Relaxed structures: Fm-3m Pt(100) on Pnma PtSi(011)

10 cells of Pt(100) on 2 of PtSi(011), with [011] along [100]; the film is strained by +0.8% and −0.2% in the plane and −0.4% along its normal. The learned potential PET-MAD placed the film on the substrate, for up to three pairs of terminations. DFT then relaxed up to 6 Å on each side of the interface, with the rest of the substrate held and the rest of the film rigid, and the same atoms of each slab alone.

The interface (Pt92Si32), relaxed in r2SCAN+rVV10:
124
Lattice="5.6106 0 0 0 13.8836 0 0 0 35.84" pbc="T T F"
Si 4.641 3.049 6.676
Si 3.775 6.523 6.681
Si 4.641 9.991 6.676
Si 3.775 13.465 6.681
Pt 2.801 1.65 7.489
Pt 5.607 5.12 7.493
Pt 2.801 8.592 7.489
Pt 5.607 12.062 7.493
Pt 5.565 1.035 7.727
Pt 2.845 4.506 7.723
Pt 5.565 7.977 7.727
Pt 2.845 11.448 7.723
Si 1.015 3.086 8.454
Si 1.785 6.557 8.458
Si 1.015 10.027 8.454
Si 1.785 13.499 8.458
Si 3.838 1.318 9.605
Si 4.578 4.788 9.609
Si 3.838 8.26 9.605
Si 4.578 11.73 9.609
Pt 2.805 3.368 10.476
Pt 5.609 6.839 10.478
Pt 2.805 10.31 10.476
Pt 5.609 13.781 10.478
Pt 0.022 2.785 10.74
Pt 2.782 6.256 10.738
Pt 0.022 9.727 10.74
Pt 2.782 13.198 10.738
Si 1.81 1.371 11.613
Si 0.995 4.842 11.613
Si 1.81 8.313 11.613
Si 0.995 11.784 11.613
Si 3.806 3.106 12.678
Si 4.618 6.592 12.678
Si 3.797 10.064 12.688
Si 4.601 13.515 12.693
Pt 5.579 1.687 13.521
Pt 2.836 5.179 13.506
Pt 5.595 8.669 13.51
Pt 2.82 12.103 13.538
Pt 2.775 1.102 13.785
Pt 0.021 4.574 13.771
Pt 2.809 8.066 13.77
Pt 0.012 11.533 13.825
Si 1.042 6.658 14.598
Si 1.8 3.179 14.656
Si 1.727 10.094 14.71
Si 1.014 13.585 14.739
Si 4.621 1.429 15.812
Si 3.818 4.878 15.804
Si 4.67 8.412 15.857
Si 3.785 11.845 15.861
Pt 2.843 6.949 16.413
Pt 0.094 3.501 16.476
Pt 2.735 0.026 16.566
Pt 0.043 6.351 16.642
Pt 5.565 10.468 16.65
Pt 2.888 2.871 16.71
Pt 2.748 9.807 16.76
Pt 5.549 13.363 16.836
Si 1.747 11.873 17.643
Si 1.107 1.634 17.795
Si 1.552 4.918 18.008
Si 1.403 7.991 18.049
Pt 2.939 6.427 19.238
Pt 2.798 0.818 19.33
Pt 0.032 3.53 19.301
Pt 5.555 9.231 19.311
Pt 0.002 11.935 19.346
Pt 2.905 3.592 19.411
Pt 0.067 6.374 19.405
Pt 5.507 0.77 19.497
Pt 2.865 9.215 19.468
Pt 2.901 11.944 19.575
Pt 1.431 2.206 21.421
Pt 4.225 2.226 21.425
Pt 1.465 4.984 21.408
Pt 4.263 4.996 21.38
Pt 1.447 7.771 21.42
Pt 4.259 7.756 21.398
Pt 1.415 10.543 21.448
Pt 1.416 13.322 21.448
Pt 4.278 10.529 21.457
Pt 4.229 13.327 21.472
Pt 0.037 0.832 23.393
Pt 2.835 0.834 23.387
Pt 0.039 3.605 23.368
Pt 2.843 3.607 23.372
Pt 0.045 6.365 23.362
Pt 2.854 6.374 23.363
Pt 0.044 9.137 23.389
Pt 2.847 9.14 23.378
Pt 0.035 11.929 23.401
Pt 2.833 11.922 23.398
Pt 1.442 2.209 25.317
Pt 4.247 2.209 25.317
Pt 1.442 4.985 25.317
Pt 4.247 4.985 25.317
Pt 1.442 7.762 25.317
Pt 4.247 7.762 25.317
Pt 1.442 10.539 25.317
Pt 4.247 10.539 25.317
Pt 1.442 13.316 25.317
Pt 4.247 13.316 25.317
Pt 0.04 0.82 27.269
Pt 2.845 0.82 27.269
Pt 0.04 3.597 27.269
Pt 2.845 3.597 27.269
Pt 0.04 6.373 27.269
Pt 2.845 6.373 27.269
Pt 0.04 9.15 27.269
Pt 2.845 9.15 27.269
Pt 0.04 11.927 27.269
Pt 2.845 11.927 27.269
Pt 1.444 2.211 29.172
Pt 4.249 2.211 29.172
Pt 1.444 4.987 29.172
Pt 4.249 4.987 29.172
Pt 1.444 7.764 29.172
Pt 4.249 7.764 29.172
Pt 1.444 10.541 29.172
Pt 4.249 10.541 29.172
Pt 1.444 13.317 29.172
Pt 4.249 13.317 29.172

The strained slab of Fm-3m Pt(100) alone (Pt60), relaxed in r2SCAN+rVV10:
60
Lattice="5.6106 0 0 0 13.8836 0 0 0 23.04" pbc="T T F"
Pt 0.038 0.812 6.711
Pt 2.843 0.812 6.711
Pt 0.038 3.589 6.711
Pt 2.843 3.589 6.711
Pt 0.038 6.366 6.711
Pt 2.843 6.366 6.711
Pt 0.038 9.143 6.711
Pt 2.843 9.143 6.711
Pt 0.038 11.919 6.711
Pt 2.843 11.919 6.711
Pt 1.44 2.2 8.61
Pt 4.245 2.2 8.61
Pt 1.44 4.977 8.61
Pt 4.245 4.977 8.61
Pt 1.44 7.754 8.61
Pt 4.245 7.754 8.61
Pt 1.44 10.531 8.61
Pt 4.245 10.531 8.61
Pt 1.44 13.307 8.61
Pt 4.245 13.307 8.61
Pt 0.037 0.811 10.546
Pt 2.842 0.811 10.546
Pt 0.037 3.588 10.546
Pt 2.842 3.588 10.546
Pt 0.037 6.365 10.546
Pt 2.842 6.365 10.546
Pt 0.037 9.141 10.546
Pt 2.842 9.141 10.546
Pt 0.037 11.918 10.546
Pt 2.842 11.918 10.546
Pt 1.439 2.199 12.493
Pt 4.245 2.199 12.493
Pt 1.439 4.976 12.493
Pt 4.245 4.976 12.493
Pt 1.439 7.752 12.493
Pt 4.245 7.752 12.493
Pt 1.439 10.529 12.493
Pt 4.245 10.529 12.493
Pt 1.439 13.306 12.493
Pt 4.245 13.306 12.493
Pt 0.038 0.81 14.445
Pt 2.843 0.81 14.445
Pt 0.038 3.587 14.445
Pt 2.843 3.587 14.445
Pt 0.038 6.364 14.445
Pt 2.843 6.364 14.445
Pt 0.038 9.14 14.445
Pt 2.843 9.14 14.445
Pt 0.038 11.917 14.445
Pt 2.843 11.917 14.445
Pt 1.441 2.201 16.348
Pt 4.247 2.201 16.348
Pt 1.441 4.978 16.348
Pt 4.247 4.978 16.348
Pt 1.441 7.754 16.348
Pt 4.247 7.754 16.348
Pt 1.441 10.531 16.348
Pt 4.247 10.531 16.348
Pt 1.441 13.308 16.348
Pt 4.247 13.308 16.348
